Relaxed surfaces of Ba6La2IrAl3O15 (Cmc21)

Miller indices refer to the conventional cell with roughly a = 11.7 Å, b = 20.6 Å, c = 7.0 Å. A slab's termination, or an adsorbate's site, needn't be the most stable one. Unless it was free, the lattice is the bulk crystal's, which may come from another functional.

A (010) slab (6 Al, 12 Ba, 2 Ir, 4 La and 30 O atoms), relaxed in r2SCAN:
54
Lattice="7.0746 0 0 0 11.6663 0 0 0 26.9677" pbc="T T F"
Ba 6.206 0 8.168
Ba 3.314 5.833 8.574
O 0.041 1.889 9.26
O 0.041 9.777 9.26
O 2.249 3.969 9.578
O 2.249 7.698 9.578
O 4.715 0 10.069
Al 1.254 2.68 10.239
Al 1.254 8.986 10.239
Ba 4.738 2.802 10.308
O 5.045 5.833 10.348
Ba 4.738 8.864 10.308
O 2.392 1.548 11.043
O 2.392 10.119 11.043
Ba 7.009 0 11.747
O 0.379 3.24 11.705
O 0.379 8.426 11.705
Ir 3.624 0 11.784
Ba 1.281 5.833 11.792
Al 4.743 5.833 12.063
O 4.826 1.479 12.584
O 3.908 4.367 12.566
O 3.908 7.299 12.566
O 4.826 10.188 12.584
O 6.126 5.833 13.223
La 2.507 2.532 13.29
La 2.507 9.135 13.29
O 2.588 0 13.745
La 6.045 3.301 13.678
La 6.045 8.365 13.678
O 0.37 1.466 14.402
O 1.289 4.354 14.383
O 1.289 7.312 14.383
O 0.37 10.2 14.402
Al 1.206 0 14.905
Ba 4.818 0 15.176
Ir 0.087 5.833 15.184
Ba 3.472 5.833 15.221
O 3.916 2.593 15.263
O 3.916 9.073 15.263
O 5.929 4.286 15.924
O 5.929 7.381 15.924
O 1.508 0 16.619
Ba 1.2 3.031 16.659
Al 4.792 3.153 16.729
Al 4.792 8.513 16.729
Ba 1.2 8.636 16.659
O 1.178 5.833 16.899
O 5.786 1.864 17.39
O 5.786 9.802 17.39
O 3.579 3.944 17.707
O 3.579 7.722 17.707
Ba 6.852 0 18.394
Ba 2.668 5.833 18.8

A (110) slab (12 Al, 24 Ba, 4 Ir, 8 La and 60 O atoms), relaxed in r2SCAN:
108
Lattice="7.0746 0 0 0 11.8275 0 0 0 36.0298" pbc="T T F"
Ba 7.047 0.028 8.204
O 4.011 4.245 8.395
La 5.465 5.999 8.424
O 3.931 7.675 8.654
O 6.162 2.175 8.861
O 5.71 10.093 9.18
O 0.781 5.951 9.273
Al 4.899 3.195 9.505
Ba 1.447 3.422 9.493
Ba 1.37 8.602 9.731
Al 4.799 8.728 9.753
O 1.731 11.452 9.866
O 5.736 4.609 10.323
O 5.943 7.506 10.4
O 3.836 2.541 10.73
Ir 0.024 5.937 11.182
O 3.819 9.042 11.185
Ba 4.676 11.791 11.228
Ba 3.412 5.882 11.423
Al 1.199 11.573 11.523
O 0.176 1.082 11.932
O 1.242 4.453 11.872
O 0.436 10.059 12.011
O 1.305 7.299 12.073
Ba 5.974 3.198 12.646
La 6.04 8.422 12.777
O 2.524 11.59 12.775
Ba 2.415 2.444 13.062
O 6.122 5.936 13.151
La 2.503 9.149 13.225
O 4.803 10.227 13.821
O 4.727 1.276 13.852
O 3.786 4.5 13.973
O 3.914 7.34 13.978
Al 4.802 5.86 14.378
Ba 1.261 5.723 14.557
Ba 6.896 11.776 14.55
Ir 3.617 11.652 14.668
O 0.343 8.559 14.754
O 0.253 3.055 14.891
O 2.472 1.393 15.629
O 2.562 9.989 15.633
O 5.396 5.86 16.013
Al 1.235 2.555 16.24
Ba 4.755 2.764 16.21
Al 1.228 8.945 16.227
Ba 4.87 8.804 16.317
O 4.776 11.695 16.342
O 1.786 7.503 17.032
O 1.948 3.927 17.068
O 0.334 10.044 17.278
O 0.345 1.501 17.351
La 2.498 11.645 17.593
Ba 7.022 5.711 18.021
Ba 3.484 5.796 18.009
La 6.035 11.69 18.436
O 3.883 10.006 18.678
O 3.871 1.464 18.751
O 5.323 4.005 18.998
O 5.485 7.581 18.962
Ba 1.333 2.703 19.713
O 1.239 11.64 19.688
Al 4.765 2.562 19.803
Ba 1.217 8.744 19.82
Al 4.772 8.952 19.79
O 1.859 5.647 20.017
O 6.099 1.518 20.397
O 6.009 10.114 20.401
O 3.791 8.452 21.139
O 3.88 2.948 21.275
Ir 0.08 11.683 21.362
Ba 4.798 5.785 21.472
Ba 3.358 11.559 21.479
Al 1.264 5.647 21.651
O 0.377 4.167 22.052
O 0.249 7.007 22.056
O 1.265 1.281 22.209
O 1.189 10.232 22.178
La 6.04 2.358 22.805
O 2.584 5.571 22.879
Ba 5.952 9.063 22.968
La 2.503 3.086 23.252
O 6.061 11.745 23.255
Ba 2.437 8.309 23.384
O 3.973 1.449 24.019
O 4.842 4.209 23.957
O 3.713 10.425 24.098
O 4.78 7.054 24.158
Al 4.736 11.762 24.507
Ba 6.95 5.625 24.606
O 0.282 2.465 24.844
Ir 3.561 5.57 24.848
Ba 1.139 11.544 24.802
O 0.299 8.966 25.3
O 2.405 4.001 25.63
O 2.198 6.898 25.707
O 5.268 0.055 26.164
Al 1.262 2.779 26.277
Ba 4.908 2.906 26.298
Ba 4.984 8.085 26.536
Al 1.361 8.312 26.525
O 2.172 1.414 26.85
O 4.319 5.556 26.756
O 2.624 9.333 27.169
O 0.393 3.833 27.376
La 1.928 5.509 27.606
O 0.474 7.262 27.635
Ba 3.509 11.479 27.826
